Relaxed crystal structures

LiLa2Mg (Fm-3m), relaxed in r2SCAN:
{"group": "Fm-3m", "cell": {"a": 7.941}, "sites": [["La", "8c", 0.25, 0.25, 0.25], ["Mg", "4a", 0, 0, 0], ["Li", "4b", 0.5, 0.5, 0.5]]}

LaAl (Cmcm), relaxed in r2SCAN:
{"group": "Cmcm", "cell": {"a": 4.692, "b": 11.708, "c": 4.359}, "sites": [["La", "4c", 0, 0.1402, 0.25], ["Al", "4c", 0, 0.4349, 0.25]]}

LaAl (Cmcm), no spin, relaxed in r2SCAN:
{"group": "Cmcm", "cell": {"a": 4.7, "b": 11.699, "c": 4.357}, "sites": [["La", "4c", 0, 0.1396, 0.25], ["Al", "4c", 0, 0.4347, 0.25]]}

La4ZnAl3 (Amm2), relaxed in r2SCAN:
{"group": "Amm2", "cell": {"a": 8.763, "b": 4.681, "c": 11.388}, "sites": [["La", "2a", 0, 0, 0.1429], ["La", "2b", 0.5, 0, 0.14], ["La", "4c", 0.246, 0, 0.8589], ["Zn", "2a", 0, 0, 0.4367], ["Al", "2b", 0.5, 0, 0.434], ["Al", "4c", 0.2485, 0, 0.5633]]}

La2ThAl3 (Cmcm), relaxed in r2SCAN:
{"group": "Cmcm", "cell": {"a": 13.822, "b": 11.624, "c": 4.311}, "sites": [["Th", "4c", 0, 0.1423, 0.25], ["La", "8g", 0.3322, 0.1434, 0.25], ["Al", "4c", 0, 0.4326, 0.25], ["Al", "8g", 0.3407, 0.4336, 0.25]]}

LaAl2 (P6/mmm), relaxed in PBEsol:
{"group": "P6/mmm", "cell": {"a": 4.631, "c": 3.79}, "sites": [["La", "1a", 0, 0, 0], ["Al", "2d", "1/3", "2/3", 0.5]]}

La2Al3 (Cmcm), relaxed in r2SCAN:
{"group": "Cmcm", "cell": {"a": 4.548, "b": 27.415, "c": 4.412}, "sites": [["La", "4c", 0, 0.0719, 0.25], ["La", "4c", 0, 0.7969, 0.25], ["Al", "4c", 0, 0.4765, 0.25], ["Al", "4c", 0, 0.3826, 0.25], ["Al", "4c", 0, 0.6693, 0.25]]}

La5Al8 (Immm), relaxed in r2SCAN:
{"group": "Immm", "cell": {"a": 4.529, "b": 35.18, "c": 4.423}, "sites": [["La", "2a", 0, 0, 0], ["La", "4h", 0, 0.1105, 0.5], ["La", "4g", 0, 0.2134, 0], ["Al", "4g", 0, 0.4633, 0], ["Al", "4h", 0, 0.4265, 0.5], ["Al", "4h", 0, 0.3535, 0.5], ["Al", "4g", 0, 0.3132, 0]]}

La5Al8 (I-4m2), relaxed in r2SCAN:
{"group": "I-4m2", "cell": {"a": 4.463, "c": 35.194}, "sites": [["La", "2a", 0, 0, 0], ["La", "4f", 0, 0.5, 0.1113], ["La", "4e", 0, 0, 0.2143], ["Al", "4e", 0, 0, 0.4631], ["Al", "4f", 0, 0.5, 0.9266], ["Al", "4f", 0, 0.5, 0.8535], ["Al", "4e", 0, 0, 0.3136]]}

La5Al8 (R3m), relaxed in r2SCAN:
{"group": "R3m", "cell": {"a": 5.691, "c": 34.061}, "sites": [["La", "3a", 0, 0, 0.051], ["La", "3a", 0, 0, 0.7572], ["La", "3a", 0, 0, 0.8513], ["La", "3a", 0, 0, 0.9541], ["La", "3a", 0, 0, 0.5699], ["Al", "3a", 0, 0, 0.403], ["Al", "3a", 0, 0, 0.2139], ["Al", "9b", 0.5036, 0.4964, 0.0018], ["Al", "9b", 0.4993, 0.5007, 0.8072]]}
